Relaxed structures from a DFT study of one impact of a neutral 15 eV Ar atom on a monolayer of MoS2; incident along the normal, on a line that passes 1.44 Å from S at the top and 1.89 Å from S at the top

They can include metastable forms, forms that only their symmetry keeps from distorting, and reference structures, such as a clean host or a free molecule. Many lattices were held, and may come from another functional. Learned potentials proposed many of the starting structures, and made any amorphous part.

A slab (36 Mo and 72 S atoms), relaxed in r2SCAN:
108
Lattice="-19.0391 0 0 -9.5196 -16.4884 0 0 0 17.1" pbc="T T F"
S -26.972 -15.572 2.002
S -23.799 -15.572 2.002
S -20.626 -15.572 2.002
S -17.452 -15.572 2.002
S -14.279 -15.572 2.002
S -11.106 -15.572 2.002
S -25.385 -12.824 2.002
S -22.212 -12.824 2.002
S -19.039 -12.824 2.002
S -15.866 -12.824 2.002
S -12.693 -12.824 2.002
S -9.519 -12.824 2.002
S -23.799 -10.076 2.002
S -20.626 -10.076 2.002
S -17.452 -10.076 2.002
S -14.279 -10.076 2.002
S -11.106 -10.076 2.002
S -7.933 -10.076 2.002
S -22.212 -7.328 2.002
S -19.039 -7.328 2.002
S -15.866 -7.328 2.002
S -12.693 -7.328 2.002
S -9.519 -7.328 2.002
S -6.346 -7.328 2.002
S -20.626 -4.58 2.002
S -17.452 -4.58 2.002
S -14.279 -4.58 2.002
S -11.106 -4.58 2.002
S -7.933 -4.58 2.002
S -4.76 -4.58 2.002
S -19.039 -1.832 2.002
S -15.866 -1.832 2.002
S -12.693 -1.832 2.002
S -9.519 -1.832 2.002
S -6.346 -1.832 2.002
S -3.173 -1.832 2.002
Mo -25.385 -14.655 3.558
Mo -22.212 -14.655 3.558
Mo -19.039 -14.655 3.558
Mo -15.866 -14.655 3.558
Mo -12.693 -14.655 3.558
Mo -9.519 -14.655 3.558
Mo -23.799 -11.907 3.558
Mo -20.626 -11.907 3.558
Mo -17.452 -11.907 3.558
Mo -14.279 -11.907 3.558
Mo -11.106 -11.907 3.558
Mo -7.933 -11.907 3.558
Mo -22.212 -9.159 3.558
Mo -19.039 -9.159 3.558
Mo -15.866 -9.159 3.558
Mo -12.693 -9.159 3.558
Mo -9.519 -9.159 3.558
Mo -6.346 -9.159 3.558
Mo -20.626 -6.411 3.558
Mo -17.452 -6.411 3.558
Mo -14.279 -6.411 3.558
Mo -11.106 -6.411 3.558
Mo -7.933 -6.411 3.558
Mo -4.76 -6.411 3.558
Mo -19.039 -3.663 3.558
Mo -15.866 -3.663 3.558
Mo -12.693 -3.663 3.558
Mo -9.519 -3.663 3.558
Mo -6.346 -3.663 3.558
Mo -3.173 -3.663 3.558
Mo -17.452 -0.915 3.558
Mo -14.279 -0.915 3.558
Mo -11.106 -0.915 3.558
Mo -7.933 -0.915 3.558
Mo -4.76 -0.915 3.558
Mo -1.586 -0.915 3.558
S -26.972 -15.571 5.115
S -23.799 -15.571 5.115
S -20.626 -15.571 5.115
S -17.452 -15.571 5.115
S -14.279 -15.571 5.115
S -11.106 -15.571 5.115
S -25.385 -12.823 5.115
S -22.212 -12.823 5.115
S -19.039 -12.823 5.115
S -15.866 -12.823 5.115
S -12.693 -12.823 5.115
S -9.519 -12.823 5.115
S -23.799 -10.075 5.115
S -20.626 -10.075 5.115
S -17.452 -10.075 5.115
S -14.279 -10.075 5.115
S -11.106 -10.075 5.115
S -7.933 -10.075 5.115
S -22.212 -7.327 5.115
S -19.039 -7.327 5.115
S -15.866 -7.327 5.115
S -12.693 -7.327 5.115
S -9.519 -7.327 5.115
S -6.346 -7.327 5.115
S -20.626 -4.579 5.115
S -17.452 -4.579 5.115
S -14.279 -4.579 5.115
S -11.106 -4.579 5.115
S -7.933 -4.579 5.115
S -4.76 -4.579 5.115
S -19.039 -1.831 5.115
S -15.866 -1.831 5.115
S -12.693 -1.831 5.115
S -9.519 -1.831 5.115
S -6.346 -1.831 5.115
S -3.173 -1.831 5.115

A slab (36 Mo and 72 S atoms), relaxed in PBEsol:
108
Lattice="-19.0391 0 0 -9.5196 -16.4884 0 0 0 17.1" pbc="T T F"
S -26.972 -15.572 2.009
S -23.799 -15.572 2.009
S -20.626 -15.572 2.009
S -17.452 -15.572 2.009
S -14.279 -15.572 2.009
S -11.106 -15.572 2.009
S -25.385 -12.824 2.009
S -22.212 -12.824 2.009
S -19.039 -12.824 2.009
S -15.866 -12.824 2.009
S -12.693 -12.824 2.009
S -9.519 -12.824 2.009
S -23.799 -10.076 2.009
S -20.626 -10.076 2.009
S -17.452 -10.076 2.009
S -14.279 -10.076 2.009
S -11.106 -10.076 2.009
S -7.933 -10.076 2.009
S -22.212 -7.328 2.009
S -19.039 -7.328 2.009
S -15.866 -7.328 2.009
S -12.693 -7.328 2.009
S -9.519 -7.328 2.009
S -6.346 -7.328 2.009
S -20.626 -4.579 2.009
S -17.452 -4.579 2.009
S -14.279 -4.579 2.009
S -11.106 -4.58 2.009
S -7.933 -4.58 2.009
S -4.76 -4.579 2.009
S -19.039 -1.831 2.009
S -15.866 -1.831 2.009
S -12.693 -1.831 2.009
S -9.519 -1.831 2.009
S -6.346 -1.831 2.009
S -3.173 -1.831 2.009
Mo -25.385 -14.656 3.558
Mo -22.212 -14.656 3.558
Mo -19.039 -14.656 3.558
Mo -15.866 -14.656 3.558
Mo -12.693 -14.656 3.558
Mo -9.519 -14.656 3.558
Mo -23.799 -11.907 3.558
Mo -20.626 -11.907 3.558
Mo -17.452 -11.907 3.558
Mo -14.279 -11.907 3.558
Mo -11.106 -11.907 3.558
Mo -7.933 -11.907 3.558
Mo -22.212 -9.159 3.558
Mo -19.039 -9.159 3.558
Mo -15.866 -9.159 3.558
Mo -12.693 -9.159 3.558
Mo -9.519 -9.159 3.558
Mo -6.346 -9.159 3.558
Mo -20.626 -6.411 3.558
Mo -17.452 -6.411 3.558
Mo -14.279 -6.411 3.558
Mo -11.106 -6.411 3.558
Mo -7.933 -6.411 3.558
Mo -4.76 -6.411 3.558
Mo -19.039 -3.663 3.558
Mo -15.866 -3.663 3.558
Mo -12.693 -3.663 3.558
Mo -9.52 -3.663 3.558
Mo -6.346 -3.663 3.558
Mo -3.173 -3.663 3.558
Mo -17.452 -0.915 3.558
Mo -14.279 -0.915 3.558
Mo -11.106 -0.915 3.558
Mo -7.933 -0.915 3.558
Mo -4.76 -0.915 3.558
Mo -1.586 -0.915 3.558
S -26.972 -15.571 5.107
S -23.799 -15.571 5.107
S -20.626 -15.571 5.107
S -17.452 -15.571 5.107
S -14.279 -15.571 5.107
S -11.106 -15.571 5.107
S -25.385 -12.823 5.107
S -22.212 -12.823 5.107
S -19.039 -12.823 5.107
S -15.866 -12.823 5.107
S -12.693 -12.823 5.107
S -9.519 -12.823 5.107
S -23.799 -10.075 5.107
S -20.626 -10.075 5.107
S -17.452 -10.075 5.107
S -14.279 -10.075 5.107
S -11.106 -10.075 5.107
S -7.933 -10.075 5.107
S -22.212 -7.327 5.107
S -19.039 -7.327 5.107
S -15.866 -7.327 5.107
S -12.693 -7.327 5.107
S -9.519 -7.327 5.107
S -6.346 -7.327 5.107
S -20.626 -4.579 5.107
S -17.452 -4.579 5.107
S -14.279 -4.579 5.107
S -11.106 -4.579 5.107
S -7.933 -4.579 5.107
S -4.76 -4.579 5.107
S -19.039 -1.831 5.107
S -15.866 -1.831 5.107
S -12.693 -1.831 5.107
S -9.519 -1.831 5.107
S -6.346 -1.831 5.107
S -3.173 -1.831 5.107

A slab (36 Mo and 72 S atoms), relaxed in RPBE:
108
Lattice="-19.0391 0 0 -9.5196 -16.4884 0 0 0 17.1" pbc="T T F"
S -26.972 -15.572 1.981
S -23.799 -15.572 1.981
S -20.626 -15.572 1.981
S -17.452 -15.572 1.981
S -14.279 -15.572 1.981
S -11.106 -15.572 1.981
S -25.385 -12.824 1.981
S -22.212 -12.824 1.981
S -19.039 -12.824 1.981
S -15.866 -12.824 1.981
S -12.693 -12.824 1.981
S -9.519 -12.824 1.981
S -23.799 -10.076 1.981
S -20.626 -10.076 1.981
S -17.452 -10.076 1.981
S -14.279 -10.076 1.981
S -11.106 -10.076 1.981
S -7.933 -10.076 1.981
S -22.212 -7.328 1.981
S -19.039 -7.328 1.981
S -15.866 -7.327 1.981
S -12.693 -7.328 1.981
S -9.519 -7.328 1.981
S -6.346 -7.328 1.981
S -20.626 -4.579 1.981
S -17.452 -4.579 1.981
S -14.279 -4.579 1.981
S -11.106 -4.579 1.981
S -7.933 -4.579 1.981
S -4.76 -4.579 1.981
S -19.039 -1.831 1.981
S -15.866 -1.831 1.981
S -12.693 -1.831 1.981
S -9.519 -1.831 1.981
S -6.346 -1.831 1.981
S -3.173 -1.831 1.981
Mo -25.385 -14.655 3.558
Mo -22.212 -14.655 3.558
Mo -19.039 -14.655 3.558
Mo -15.866 -14.655 3.558
Mo -12.693 -14.655 3.558
Mo -9.519 -14.655 3.558
Mo -23.799 -11.907 3.558
Mo -20.626 -11.907 3.558
Mo -17.452 -11.907 3.558
Mo -14.279 -11.907 3.558
Mo -11.106 -11.907 3.558
Mo -7.933 -11.907 3.558
Mo -22.212 -9.159 3.558
Mo -19.039 -9.159 3.558
Mo -15.866 -9.159 3.558
Mo -12.693 -9.159 3.558
Mo -9.519 -9.159 3.558
Mo -6.346 -9.159 3.558
Mo -20.626 -6.411 3.558
Mo -17.452 -6.411 3.558
Mo -14.279 -6.411 3.558
Mo -11.106 -6.411 3.558
Mo -7.933 -6.411 3.558
Mo -4.76 -6.411 3.558
Mo -19.039 -3.663 3.558
Mo -15.866 -3.663 3.558
Mo -12.693 -3.663 3.558
Mo -9.519 -3.663 3.558
Mo -6.346 -3.663 3.558
Mo -3.173 -3.663 3.558
Mo -17.452 -0.915 3.558
Mo -14.279 -0.915 3.558
Mo -11.106 -0.915 3.558
Mo -7.933 -0.915 3.558
Mo -4.76 -0.915 3.558
Mo -1.586 -0.915 3.558
S -26.972 -15.571 5.136
S -23.799 -15.571 5.136
S -20.626 -15.571 5.136
S -17.452 -15.571 5.136
S -14.279 -15.571 5.136
S -11.106 -15.571 5.136
S -25.385 -12.823 5.136
S -22.212 -12.823 5.136
S -19.039 -12.823 5.136
S -15.866 -12.823 5.136
S -12.693 -12.823 5.136
S -9.519 -12.823 5.136
S -23.799 -10.075 5.136
S -20.626 -10.075 5.136
S -17.452 -10.075 5.136
S -14.279 -10.075 5.136
S -11.106 -10.075 5.136
S -7.933 -10.075 5.136
S -22.212 -7.327 5.136
S -19.039 -7.327 5.136
S -15.866 -7.327 5.136
S -12.693 -7.327 5.136
S -9.519 -7.327 5.136
S -6.346 -7.327 5.136
S -20.626 -4.579 5.136
S -17.452 -4.579 5.136
S -14.279 -4.579 5.136
S -11.106 -4.579 5.136
S -7.933 -4.579 5.136
S -4.76 -4.579 5.136
S -19.039 -1.831 5.136
S -15.866 -1.831 5.136
S -12.693 -1.831 5.136
S -9.519 -1.831 5.136
S -6.346 -1.831 5.136
S -3.173 -1.831 5.136
